Relaxed structures from a DFT study of the Si vacancy at the C core of the basal 90° Shockley partial in SiC (P63mc)

They can include metastable forms and reference structures, such as a clean host or a free molecule. Learned potentials proposed many of the starting structures, and made any amorphous part.

The defect in the dipole's cell (C448Si447), relaxed in r2SCAN:
895
Lattice="19.5527 -20.1928 -1.5565 17.7566 20.1928 1.5522 0 0 12.3107" pbc="T T T"
C 8.836 -5.541 -0.055
Si 10.531 -4.801 -0.051
Si 9.277 -2.587 -0.134
C 17.582 -17.963 -0.012
Si 19.374 -17.342 -0.007
C 19.455 -15.448 -0.009
Si 15.938 -14.79 -0.01
Si 21.244 -14.825 -0.009
C 15.965 -12.898 -0.011
C 21.281 -12.921 -0.012
Si 14.201 -12.265 -0.012
Si 19.509 -12.286 -0.012
Si 24.853 -12.315 -0.019
C 14.194 -10.389 -0.014
C 19.514 -10.393 -0.012
C 24.863 -10.402 -0.014
Si 12.418 -9.774 -0.013
Si 17.735 -9.759 -0.013
Si 23.08 -9.757 -0.013
Si 28.431 -9.765 -0.016
C 12.392 -7.894 -0.018
C 17.709 -7.866 -0.014
C 23.07 -7.846 -0.011
C 28.44 -7.834 -0.009
Si 8.864 -7.373 -0.029
Si 14.147 -7.254 -0.022
Si 19.48 -7.238 -0.012
Si 24.854 -7.2 -0.009
Si 30.233 -7.207 -0.016
C 14.088 -5.366 -0.028
C 19.423 -5.348 -0.012
C 24.824 -5.287 -0.005
C 30.26 -5.289 -0.02
Si 5.413 -4.822 -0.013
Si 15.84 -4.735 -0.02
Si 21.19 -4.706 -0.012
Si 32.083 -4.689 -0.01
Si 26.615 -4.62 0.031
C 5.519 -2.94 -0.007
C 15.699 -2.848 -0.03
C 21.073 -2.81 -0.014
C 32.167 -2.783 -0.014
Si 3.818 -2.244 0.018
Si 13.892 -2.229 -0.036
Si 19.251 -2.196 -0.012
Si 24.637 -2.117 0.01
Si 30.377 -2.107 -0.028
C 13.796 -0.356 0.021
C 19.054 -0.311 -0.007
C 36.02 -0.303 -0.003
Si 12.001 0.156 0.041
C 26.561 -2.685 0.091
C 4.077 -0.352 0.076
Si 5.959 0.23 0.131
Si 27.171 0.537 0.37
Si 9.431 0.159 1.19
C 8.142 -3.07 1.371
Si 25.079 0.533 1.403
C 8.973 2.062 1.405
C 20.237 -17.981 1.536
C 22.122 -15.469 1.531
C 16.806 -15.428 1.528
Si 23.923 -14.857 1.523
Si 18.584 -14.806 1.528
C 13.323 -12.876 1.528
C 18.619 -12.908 1.527
C 23.953 -12.943 1.522
Si 16.852 -12.274 1.526
Si 22.177 -12.297 1.526
C 11.543 -10.403 1.525
C 16.85 -10.389 1.525
C 22.186 -10.395 1.526
C 27.538 -10.414 1.523
Si 9.767 -9.806 1.527
Si 15.074 -9.761 1.522
Si 20.403 -9.76 1.527
Si 25.758 -9.758 1.525
C 9.751 -7.942 1.516
C 15.045 -7.873 1.516
C 20.383 -7.86 1.527
C 25.758 -7.834 1.529
Si 11.496 -7.284 1.51
Si 16.809 -7.246 1.521
Si 22.16 -7.226 1.527
Si 27.546 -7.19 1.534
C 6.246 -5.47 1.528
C 11.451 -5.391 1.5
C 16.748 -5.36 1.518
C 22.11 -5.331 1.528
C 27.554 -5.269 1.546
Si 8.016 -4.904 1.479
Si 13.198 -4.757 1.511
Si 18.507 -4.721 1.522
Si 23.885 -4.677 1.532
Si 29.384 -4.657 1.533
C 2.905 -2.874 1.546
C 13.088 -2.874 1.509
C 18.381 -2.829 1.52
C 23.768 -2.782 1.534
C 29.455 -2.759 1.534
Si 6.431 -2.378 1.516
Si 16.569 -2.211 1.518
Si 21.93 -2.175 1.529
Si 33.123 -2.173 1.529
C 16.387 -0.327 1.55
C 21.691 -0.293 1.527
C 33.366 -0.279 1.502
Si 19.892 0.329 1.536
Si 35.169 0.337 1.526
Si 29.929 0.396 1.525
C 14.381 2.179 1.545
C 19.725 2.22 1.539
Si 10.756 2.727 1.504
Si 5.189 2.788 1.546
Si 16.153 2.823 1.541
Si 21.469 2.864 1.538
Si 31.859 2.897 1.545
C 10.691 4.638 1.524
C 5.252 4.69 1.537
C 16.067 4.712 1.54
C 21.396 4.748 1.544
C 31.92 4.784 1.544
Si 7.06 5.296 1.507
Si 12.468 5.306 1.536
Si 17.837 5.355 1.541
Si 28.426 5.461 1.549
C 7.077 7.221 1.526
C 12.442 7.22 1.539
C 17.797 7.25 1.543
C 23.117 7.28 1.548
C 28.424 7.326 1.543
Si 10.654 7.848 1.536
Si 16.011 7.868 1.542
Si 21.34 7.884 1.545
Si 26.648 7.916 1.549
C 10.656 9.768 1.541
C 16.005 9.763 1.544
C 21.326 9.761 1.544
C 26.638 9.776 1.541
Si 14.228 10.4 1.544
Si 19.556 10.394 1.545
Si 24.858 10.374 1.543
C 24.85 12.235 1.54
C 14.251 12.308 1.548
C 19.57 12.285 1.547
Si 16.04 12.929 1.548
Si 21.345 12.894 1.546
C 21.392 14.776 1.549
Si 11.315 -2.248 1.584
Si 27.66 -2.093 1.608
C 11.176 -0.38 1.612
C 1.357 -0.319 1.554
Si 3.167 0.296 1.57
Si 14.57 0.29 1.578
C 3.36 2.189 1.554
C 30.084 2.29 1.559
C 24.912 2.385 1.551
Si 26.663 2.991 1.602
C 26.665 4.847 1.574
Si 23.146 5.402 1.551
C 16.099 14.824 1.552
Si 17.896 15.449 1.553
C 18.015 17.346 1.56
Si 16.265 17.994 1.555
C 28.157 -0.239 1.737
C 6.768 -0.538 1.764
C 8.295 -0.546 2.474
Si 8.806 -2.374 2.931
C 12.396 -7.898 3.046
C 8.869 -5.492 3.038
C 14.102 -5.388 3.046
Si 24.677 -2.121 3.043
C 24.409 -0.238 2.999
C 30.823 -0.248 3.016
Si 22.553 0.359 3.046
Si 7.948 2.703 2.97
C 7.959 4.629 3.024
C 17.578 -17.963 3.068
Si 19.371 -17.341 3.072
C 19.453 -15.447 3.069
Si 15.948 -14.776 3.068
Si 21.243 -14.824 3.068
C 15.972 -12.889 3.067
C 21.28 -12.921 3.065
Si 14.203 -12.266 3.067
Si 19.508 -12.285 3.066
Si 24.855 -12.317 3.059
C 14.197 -10.389 3.063
C 19.513 -10.392 3.065
C 24.864 -10.403 3.064
Si 12.42 -9.776 3.059
Si 17.733 -9.76 3.064
Si 23.08 -9.758 3.065
Si 28.43 -9.764 3.065
C 17.706 -7.866 3.062
C 23.07 -7.846 3.066
C 28.439 -7.834 3.074
Si 8.873 -7.346 3.056
Si 14.154 -7.266 3.053
Si 19.478 -7.238 3.064
Si 24.854 -7.201 3.067
Si 30.233 -7.208 3.076
C 19.419 -5.348 3.063
C 24.826 -5.29 3.068
C 30.262 -5.29 3.085
Si 5.41 -4.824 3.074
Si 10.596 -4.816 3.063
Si 15.849 -4.737 3.057
Si 21.187 -4.708 3.065
Si 32.089 -4.697 3.076
Si 26.618 -4.622 3.075
C 5.526 -2.947 3.071
C 10.562 -2.93 3.111
C 15.736 -2.845 3.058
C 21.065 -2.815 3.064
C 32.187 -2.802 3.081
C 26.569 -2.689 3.078
Si 3.809 -2.254 3.081
Si 13.941 -2.236 3.066
Si 19.245 -2.198 3.062
Si 30.415 -2.111 3.071
C 3.987 -0.356 3.114
C 13.7 -0.357 3.136
C 19.043 -0.314 3.066
C 36.01 -0.302 3.077
Si 5.78 0.227 3.148
Si 0.515 0.319 3.096
Si 17.246 0.312 3.077
Si 32.568 0.362 3.054
C 6.076 2.12 3.069
C 11.669 2.131 3.089
C 17.07 2.205 3.076
C 22.354 2.245 3.079
C 32.712 2.258 3.078
C 27.528 2.378 3.149
Si 2.494 2.826 3.095
Si 13.457 2.788 3.087
Si 18.825 2.843 3.075
Si 24.071 2.928 3.1
Si 34.488 2.873 3.078
Si 29.278 3.001 3.094
C 13.38 4.684 3.079
C 18.74 4.73 3.079
C 24.03 4.799 3.101
C 29.3 4.854 3.083
Si 9.762 5.268 3.061
Si 15.158 5.337 3.08
Si 20.5 5.372 3.082
Si 25.782 5.444 3.108
Si 31.07 5.442 3.082
C 9.759 7.2 3.073
C 15.122 7.239 3.082
C 20.462 7.26 3.083
C 25.768 7.31 3.092
Si 7.978 7.856 3.069
Si 13.332 7.858 3.08
Si 18.682 7.877 3.082
Si 23.991 7.899 3.088
Si 29.308 7.925 3.082
C 13.33 9.765 3.083
C 18.67 9.764 3.084
C 23.978 9.763 3.084
Si 11.551 10.416 3.081
Si 16.897 10.398 3.083
Si 22.206 10.385 3.084
C 11.567 12.341 3.085
C 16.918 12.297 3.086
C 22.21 12.263 3.085
Si 18.699 12.917 3.087
Si 23.982 12.857 3.08
Si 13.366 12.95 3.085
C 18.757 14.807 3.091
C 13.413 14.851 3.087
Si 20.544 15.425 3.09
Si 15.225 15.467 3.09
C 15.335 17.366 3.092
Si 18.926 17.977 3.099
Si 11.834 0.239 3.201
Si 27.877 0.565 3.444
Si 8.353 0.207 4.296
C 8.06 -3.015 4.525
Si 29.973 0.542 4.473
C 8.804 2.076 4.504
C 20.237 -17.979 4.61
C 22.122 -15.467 4.606
C 16.804 -15.431 4.607
Si 23.923 -14.856 4.599
Si 18.584 -14.807 4.608
C 13.321 -12.882 4.607
C 18.619 -12.91 4.606
C 23.953 -12.943 4.598
Si 16.852 -12.274 4.606
Si 22.177 -12.297 4.603
C 11.547 -10.4 4.602
C 16.851 -10.389 4.604
C 22.186 -10.395 4.604
C 27.536 -10.415 4.6
Si 9.768 -9.807 4.602
Si 15.075 -9.763 4.602
Si 20.403 -9.759 4.604
Si 25.758 -9.757 4.603
C 9.759 -7.947 4.591
C 15.045 -7.877 4.597
C 20.383 -7.857 4.604
C 25.757 -7.832 4.607
Si 11.516 -7.313 4.591
Si 16.809 -7.248 4.6
Si 22.162 -7.223 4.605
Si 27.541 -7.181 4.613
C 6.254 -5.468 4.607
C 11.495 -5.45 4.585
C 16.752 -5.363 4.598
C 22.115 -5.325 4.605
C 27.532 -5.245 4.625
Si 8.015 -4.874 4.572
Si 13.233 -4.788 4.598
Si 18.51 -4.723 4.602
Si 23.895 -4.67 4.605
Si 29.338 -4.606 4.61
C 2.913 -2.868 4.628
C 13.175 -2.909 4.606
C 18.394 -2.831 4.602
C 23.8 -2.767 4.596
C 29.338 -2.631 4.606
Si 6.386 -2.305 4.622
Si 16.594 -2.213 4.602
Si 21.938 -2.174 4.598
Si 33.134 -2.174 4.611
C 1.372 -0.319 4.645
C 16.405 -0.328 4.616
C 21.69 -0.294 4.576
C 33.367 -0.281 4.608
Si 14.601 0.292 4.633
Si 19.89 0.326 4.596
Si 35.167 0.338 4.62
Si 25.119 0.386 4.598
C 3.375 2.183 4.638
C 14.401 2.184 4.618
C 19.719 2.219 4.613
C 24.959 2.284 4.632
C 30.142 2.393 4.622
Si 10.688 2.689 4.599
Si 5.21 2.773 4.631
Si 16.164 2.826 4.617
Si 21.462 2.863 4.615
Si 31.893 2.94 4.619
C 10.657 4.62 4.61
C 5.26 4.68 4.617
C 16.073 4.715 4.618
C 21.392 4.749 4.621
C 26.663 4.834 4.65
C 31.94 4.813 4.619
Si 7.068 5.285 4.588
Si 12.454 5.296 4.615
Si 17.841 5.357 4.619
Si 23.14 5.414 4.628
Si 28.426 5.451 4.632
C 7.081 7.215 4.604
C 12.436 7.215 4.617
C 17.799 7.251 4.621
C 23.112 7.287 4.626
C 28.425 7.32 4.624
Si 10.652 7.85 4.614
Si 16.014 7.871 4.62
Si 21.337 7.888 4.623
Si 26.649 7.914 4.628
C 10.655 9.769 4.619
C 16.006 9.765 4.622
C 21.324 9.763 4.623
C 26.64 9.774 4.619
Si 14.228 10.403 4.621
Si 19.555 10.395 4.623
Si 24.863 10.38 4.621
C 24.86 12.248 4.618
C 14.251 12.311 4.624
C 19.569 12.285 4.626
Si 16.041 12.93 4.625
Si 21.344 12.895 4.625
C 16.099 14.825 4.628
C 21.389 14.776 4.629
Si 17.897 15.451 4.631
C 18.016 17.349 4.637
Si 16.263 17.995 4.633
Si 11.416 -2.354 4.652
Si 27.378 -2.065 4.673
C 6.607 -0.409 4.693
Si 3.193 0.292 4.672
Si 26.669 2.973 4.676
C 11.031 -0.527 4.842
C 26.894 -0.233 4.798
C 9.491 -0.554 5.522
Si 8.982 -2.385 5.99
C 17.583 -17.963 6.143
Si 19.374 -17.342 6.149
C 19.456 -15.448 6.146
Si 15.938 -14.79 6.145
Si 21.245 -14.825 6.146
C 15.967 -12.898 6.144
C 21.281 -12.921 6.143
Si 14.203 -12.266 6.144
Si 19.509 -12.285 6.144
Si 24.853 -12.316 6.137
C 14.198 -10.39 6.142
C 19.513 -10.392 6.143
C 24.862 -10.402 6.141
Si 12.422 -9.779 6.143
Si 17.734 -9.759 6.143
Si 23.08 -9.757 6.143
Si 28.431 -9.765 6.14
C 12.4 -7.903 6.14
C 17.706 -7.865 6.142
C 23.069 -7.845 6.144
C 28.44 -7.834 6.147
Si 8.878 -7.353 6.126
Si 14.158 -7.271 6.141
Si 19.478 -7.237 6.143
Si 24.853 -7.2 6.146
Si 30.233 -7.207 6.139
C 8.887 -5.505 6.103
C 14.117 -5.395 6.141
C 19.42 -5.347 6.143
C 30.26 -5.289 6.135
Si 10.638 -4.881 6.145
Si 5.414 -4.815 6.145
Si 15.861 -4.741 6.142
Si 21.189 -4.706 6.143
Si 32.083 -4.689 6.146
C 15.767 -2.851 6.147
C 21.073 -2.811 6.141
C 32.167 -2.783 6.141
Si 13.99 -2.243 6.146
Si 19.251 -2.197 6.144
Si 30.377 -2.107 6.128
C 19.054 -0.313 6.147
C 24.232 -0.262 6.102
C 30.646 -0.215 6.08
Si 22.488 0.349 6.126
Si 32.501 0.373 6.126
C 11.695 2.126 6.139
C 22.345 2.244 6.15
Si 7.96 2.715 6.094
Si 13.47 2.799 6.149
C 7.962 4.638 6.127
Si 9.761 5.278 6.146
Si 7.977 7.856 6.148
C 24.823 -5.287 6.15
Si 26.615 -4.62 6.186
C 10.657 -3.053 6.169
C 5.514 -2.93 6.16
C 26.56 -2.685 6.246
Si 3.811 -2.242 6.18
Si 24.636 -2.117 6.165
C 13.792 -0.358 6.174
C 4.071 -0.35 6.234
C 36.021 -0.303 6.153
Si 12.001 0.24 6.223
Si 0.511 0.321 6.172
Si 17.244 0.311 6.158
C 6.108 2.133 6.189
C 17.069 2.204 6.158
C 32.701 2.259 6.156
C 27.516 2.354 6.227
Si 2.492 2.829 6.171
Si 18.826 2.84 6.156
Si 24.066 2.932 6.154
Si 29.269 2.949 6.176
Si 34.484 2.87 6.16
C 13.384 4.69 6.153
C 18.741 4.728 6.158
C 24.028 4.801 6.159
C 29.293 4.823 6.169
Si 15.162 5.34 6.155
Si 20.501 5.371 6.161
Si 25.782 5.442 6.182
Si 31.063 5.431 6.16
C 9.759 7.206 6.153
C 15.124 7.241 6.158
C 20.462 7.26 6.162
C 25.768 7.309 6.169
Si 13.334 7.858 6.156
Si 18.682 7.878 6.161
Si 23.991 7.901 6.165
Si 29.309 7.928 6.159
C 13.332 9.764 6.159
C 18.67 9.764 6.162
C 23.98 9.766 6.161
Si 11.553 10.412 6.159
Si 16.897 10.399 6.162
Si 22.208 10.387 6.162
C 11.573 12.33 6.164
C 16.918 12.298 6.165
C 22.213 12.266 6.163
Si 13.369 12.948 6.165
Si 18.7 12.918 6.165
Si 23.986 12.861 6.159
C 13.419 14.848 6.169
C 18.757 14.809 6.169
Si 20.545 15.428 6.171
Si 15.228 15.466 6.169
C 15.343 17.365 6.173
Si 18.93 17.978 6.18
Si 5.949 0.236 6.286
Si 27.17 0.537 6.526
Si 9.418 0.2 7.364
Si 8.038 -4.877 7.627
C 8.123 -3.029 7.561
Si 25.078 0.533 7.558
C 8.975 2.085 7.572
C 20.237 -17.981 7.691
C 22.122 -15.469 7.687
C 16.806 -15.429 7.683
Si 23.922 -14.857 7.68
Si 18.584 -14.806 7.684
C 13.324 -12.876 7.683
C 18.619 -12.909 7.682
C 23.952 -12.943 7.678
Si 16.852 -12.275 7.682
Si 22.177 -12.297 7.681
C 11.546 -10.402 7.684
C 16.851 -10.39 7.681
C 22.186 -10.395 7.682
C 27.537 -10.414 7.678
Si 9.769 -9.804 7.682
Si 15.075 -9.764 7.683
Si 20.402 -9.76 7.682
Si 25.758 -9.758 7.68
C 9.76 -7.94 7.671
C 15.046 -7.877 7.684
C 20.382 -7.859 7.682
C 25.758 -7.834 7.684
Si 11.517 -7.307 7.689
Si 16.81 -7.248 7.683
Si 22.16 -7.226 7.683
Si 27.546 -7.19 7.69
C 6.263 -5.457 7.68
C 11.498 -5.441 7.698
C 16.753 -5.363 7.686
C 22.109 -5.33 7.684
C 27.554 -5.269 7.702
Si 13.231 -4.771 7.678
Si 18.511 -4.723 7.685
Si 23.885 -4.677 7.687
Si 29.384 -4.657 7.688
C 2.91 -2.872 7.712
C 13.17 -2.882 7.681
C 18.395 -2.83 7.688
C 23.768 -2.783 7.689
C 29.455 -2.759 7.689
Si 6.411 -2.366 7.708
Si 11.411 -2.29 7.681
Si 16.591 -2.213 7.695
Si 21.929 -2.176 7.685
Si 33.123 -2.173 7.684
C 11.172 -0.414 7.74
C 1.36 -0.318 7.713
C 16.396 -0.328 7.706
C 21.69 -0.294 7.683
C 33.366 -0.279 7.658
Si 3.171 0.297 7.733
Si 14.584 0.293 7.726
Si 19.893 0.328 7.691
Si 35.169 0.337 7.682
Si 29.928 0.396 7.68
C 3.362 2.189 7.712
C 14.387 2.182 7.699
C 19.725 2.22 7.694
C 30.084 2.29 7.714
C 24.912 2.385 7.706
Si 10.758 2.748 7.672
Si 5.192 2.787 7.707
Si 16.157 2.824 7.696
Si 21.469 2.864 7.693
Si 31.859 2.897 7.7
C 5.253 4.689 7.695
C 10.691 4.652 7.687
C 16.069 4.714 7.695
C 21.396 4.748 7.7
C 26.665 4.847 7.729
C 31.921 4.784 7.699
Si 7.062 5.294 7.669
Si 12.47 5.313 7.693
Si 17.839 5.356 7.697
Si 23.146 5.402 7.707
Si 28.426 5.462 7.704
C 7.078 7.22 7.685
C 12.443 7.224 7.696
C 17.797 7.25 7.699
C 23.117 7.281 7.704
C 28.425 7.328 7.698
Si 10.654 7.85 7.694
Si 16.012 7.869 7.699
Si 21.34 7.886 7.701
Si 26.649 7.916 7.705
C 10.656 9.769 7.698
C 16.005 9.764 7.701
C 21.327 9.763 7.701
C 26.64 9.777 7.697
Si 14.228 10.401 7.7
Si 19.556 10.395 7.701
Si 24.864 10.381 7.699
C 24.862 12.248 7.695
C 14.251 12.308 7.704
C 19.571 12.286 7.703
Si 16.04 12.929 7.704
Si 21.347 12.897 7.702
C 16.099 14.824 7.708
C 21.393 14.779 7.706
Si 17.897 15.45 7.71
C 18.019 17.346 7.717
Si 16.268 17.994 7.711
Si 27.66 -2.093 7.763
Si 26.663 2.992 7.758
C 6.771 -0.529 7.924
C 28.157 -0.239 7.892
C 8.3 -0.534 8.637
Si 8.863 -2.347 9.116
Si 7.954 2.686 9.139
C 17.578 -17.962 9.223
Si 19.37 -17.341 9.227
C 19.453 -15.447 9.224
Si 15.948 -14.777 9.223
Si 21.242 -14.824 9.223
C 15.973 -12.89 9.222
C 21.279 -12.921 9.221
Si 14.204 -12.268 9.224
Si 19.508 -12.286 9.222
Si 24.855 -12.317 9.214
C 14.198 -10.392 9.223
C 19.513 -10.393 9.221
C 24.864 -10.403 9.219
Si 12.422 -9.779 9.224
Si 17.734 -9.761 9.221
Si 23.081 -9.758 9.22
Si 28.431 -9.764 9.22
C 12.4 -7.904 9.226
C 17.708 -7.868 9.221
C 23.07 -7.846 9.221
C 28.44 -7.834 9.229
Si 8.884 -7.333 9.204
Si 14.153 -7.26 9.224
Si 19.479 -7.239 9.222
Si 24.854 -7.201 9.223
Si 30.233 -7.208 9.231
C 8.889 -5.47 9.183
C 14.1 -5.376 9.23
C 19.421 -5.349 9.223
C 24.826 -5.29 9.223
C 30.262 -5.29 9.24
Si 5.415 -4.821 9.229
Si 10.624 -4.78 9.228
Si 15.85 -4.737 9.227
Si 21.189 -4.708 9.223
Si 32.089 -4.697 9.231
Si 26.618 -4.622 9.23
C 15.736 -2.848 9.238
C 21.068 -2.816 9.224
C 32.186 -2.802 9.236
C 26.569 -2.689 9.233
Si 13.943 -2.227 9.233
Si 19.25 -2.198 9.227
Si 24.678 -2.121 9.198
Si 30.415 -2.111 9.226
C 19.045 -0.314 9.224
C 36.01 -0.301 9.233
C 24.409 -0.238 9.155
C 30.823 -0.248 9.171
Si 17.249 0.314 9.235
Si 22.553 0.358 9.202
Si 32.567 0.362 9.209
C 6.08 2.118 9.232
C 11.668 2.098 9.243
C 17.072 2.206 9.232
C 22.354 2.245 9.235
C 32.712 2.258 9.233
Si 13.456 2.776 9.241
Si 18.826 2.844 9.231
Si 34.487 2.873 9.233
Si 29.278 3.001 9.249
C 7.962 4.619 9.189
C 13.377 4.676 9.233
C 18.741 4.73 9.235
C 29.3 4.854 9.239
Si 9.761 5.268 9.222
Si 15.157 5.333 9.236
Si 20.5 5.373 9.237
Si 31.07 5.442 9.238
C 9.758 7.2 9.231
C 15.121 7.237 9.237
C 20.461 7.261 9.239
C 25.768 7.311 9.247
Si 7.978 7.856 9.226
Si 13.332 7.857 9.237
Si 18.682 7.878 9.238
Si 23.992 7.902 9.243
Si 29.309 7.926 9.239
C 13.33 9.765 9.239
C 18.67 9.764 9.239
C 23.981 9.769 9.238
Si 11.551 10.416 9.237
Si 16.897 10.398 9.24
Si 22.209 10.389 9.239
C 11.567 12.341 9.241
C 16.918 12.297 9.242
C 22.216 12.269 9.24
Si 18.7 12.918 9.243
Si 23.99 12.868 9.234
Si 13.366 12.95 9.241
C 18.757 14.808 9.247
C 13.413 14.851 9.243
Si 20.545 15.427 9.247
Si 15.225 15.467 9.245
C 15.336 17.366 9.247
C 5.54 -2.945 9.258
C 10.684 -2.841 9.316
Si 3.819 -2.253 9.253
C 4 -0.355 9.277
C 13.725 -0.353 9.278
Si 5.8 0.225 9.32
Si 11.864 0.184 9.332
Si 0.515 0.32 9.253
C 27.528 2.378 9.304
Si 2.493 2.827 9.252
Si 24.071 2.928 9.256
C 24.03 4.799 9.256
Si 25.782 5.444 9.263
Si 18.929 17.978 9.259
Si 27.877 0.565 9.599
C 11.53 -2.222 10.459
Si 8.403 0.138 10.468
Si 29.972 0.541 10.629
C 9.754 -7.945 10.744
Si 8.007 -4.884 10.714
Si 13.172 -4.738 10.75
C 8.138 -3.039 10.701
C 12.944 -2.822 10.729
C 21.691 -0.293 10.733
C 8.819 2.029 10.673
Si 10.688 2.664 10.749
Si 7.068 5.282 10.745
C 20.235 -17.979 10.765
C 22.121 -15.467 10.761
C 16.804 -15.431 10.762
Si 23.921 -14.855 10.754
Si 18.583 -14.807 10.764
C 13.32 -12.883 10.762
C 18.619 -12.909 10.761
C 23.952 -12.942 10.753
Si 16.852 -12.274 10.762
Si 22.176 -12.297 10.758
C 11.544 -10.402 10.761
C 16.851 -10.389 10.761
C 22.186 -10.395 10.759
C 27.537 -10.415 10.755
Si 9.767 -9.807 10.755
Si 15.074 -9.761 10.76
Si 20.404 -9.759 10.76
Si 25.758 -9.758 10.758
C 15.046 -7.875 10.759
C 20.385 -7.858 10.76
C 25.757 -7.833 10.762
Si 11.501 -7.296 10.758
Si 16.811 -7.248 10.76
Si 22.163 -7.223 10.761
Si 27.541 -7.181 10.768
C 6.248 -5.475 10.756
C 11.46 -5.417 10.759
C 16.752 -5.363 10.761
C 22.117 -5.325 10.761
C 27.532 -5.245 10.78
Si 18.509 -4.723 10.762
Si 23.897 -4.67 10.761
Si 29.338 -4.606 10.765
C 2.91 -2.868 10.786
C 18.39 -2.83 10.765
C 23.803 -2.767 10.753
C 29.338 -2.631 10.761
Si 6.451 -2.318 10.804
Si 16.586 -2.21 10.767
Si 21.942 -2.173 10.755
Si 33.133 -2.174 10.766
Si 27.378 -2.065 10.829
C 1.374 -0.319 10.8
C 16.408 -0.326 10.773
C 33.366 -0.281 10.764
Si 3.197 0.292 10.828
Si 14.606 0.292 10.786
Si 19.891 0.328 10.753
Si 35.166 0.338 10.775
Si 25.119 0.386 10.754
C 3.375 2.184 10.794
C 14.404 2.18 10.772
C 19.72 2.22 10.769
C 24.959 2.284 10.787
C 30.142 2.393 10.777
Si 5.21 2.773 10.788
Si 16.165 2.826 10.772
Si 21.463 2.864 10.771
Si 31.893 2.94 10.774
Si 26.669 2.973 10.831
C 10.657 4.604 10.764
C 5.259 4.68 10.773
C 16.072 4.713 10.773
C 21.393 4.749 10.776
C 26.663 4.834 10.805
C 31.94 4.813 10.775
Si 12.451 5.287 10.77
Si 17.84 5.356 10.774
Si 23.14 5.414 10.782
Si 28.426 5.45 10.787
C 7.08 7.213 10.76
C 12.435 7.209 10.773
C 17.798 7.251 10.776
C 23.113 7.288 10.78
C 28.425 7.32 10.78
Si 10.652 7.848 10.77
Si 16.012 7.868 10.776
Si 21.338 7.888 10.778
Si 26.649 7.915 10.783
C 10.656 9.768 10.774
C 16.005 9.763 10.778
C 21.325 9.764 10.777
C 26.64 9.775 10.773
Si 14.228 10.403 10.777
Si 19.555 10.396 10.778
Si 24.867 10.385 10.775
C 14.251 12.31 10.78
C 19.57 12.286 10.78
C 24.867 12.256 10.771
Si 16.04 12.93 10.781
Si 21.346 12.897 10.779
C 16.098 14.825 10.784
C 21.392 14.778 10.782
Si 17.896 15.451 10.786
C 18.015 17.349 10.794
Si 16.263 17.995 10.789
C 6.643 -0.423 10.863
C 11.13 -0.785 10.953
C 26.894 -0.233 10.953
C 9.611 -0.724 11.617
C 30.645 -0.215 12.235
Si 7.962 2.699 12.246
C 24.233 -0.262 12.257
Si 0.51 0.321 12.326
Si 17.241 0.314 12.316
Si 22.489 0.35 12.282
Si 32.501 0.373 12.281
C 6.108 2.129 12.342
C 11.685 2.064 12.27
C 17.069 2.205 12.314
C 22.346 2.245 12.305
C 32.7 2.259 12.312
Si 2.49 2.83 12.325
Si 13.461 2.773 12.299
Si 18.826 2.841 12.311
Si 24.066 2.933 12.309
Si 29.269 2.949 12.332
Si 34.483 2.87 12.315
C 7.963 4.628 12.28
C 13.376 4.672 12.308
C 18.741 4.728 12.313
C 24.028 4.801 12.314
C 29.293 4.823 12.325
Si 9.762 5.269 12.297
Si 15.156 5.331 12.31
Si 20.5 5.371 12.315
Si 25.782 5.442 12.337
Si 31.063 5.43 12.316
C 9.759 7.201 12.307
C 15.12 7.235 12.313
C 20.462 7.26 12.316
C 25.768 7.309 12.324
Si 7.978 7.855 12.302
Si 13.332 7.855 12.311
Si 18.682 7.877 12.316
Si 23.991 7.9 12.318
Si 29.308 7.926 12.316
C 13.332 9.762 12.314
C 18.67 9.764 12.317
C 23.979 9.765 12.312
Si 11.553 10.411 12.314
Si 16.897 10.398 12.317
Si 22.207 10.386 12.316
C 11.573 12.33 12.319
C 16.918 12.297 12.319
C 22.212 12.264 12.316
Si 13.368 12.947 12.321
Si 18.7 12.918 12.32
Si 23.985 12.857 12.312
C 13.419 14.847 12.324
C 18.757 14.808 12.324
Si 20.546 15.428 12.325
Si 15.228 15.466 12.324
C 15.341 17.365 12.328
Si 18.929 17.978 12.336
C 27.516 2.354 12.383
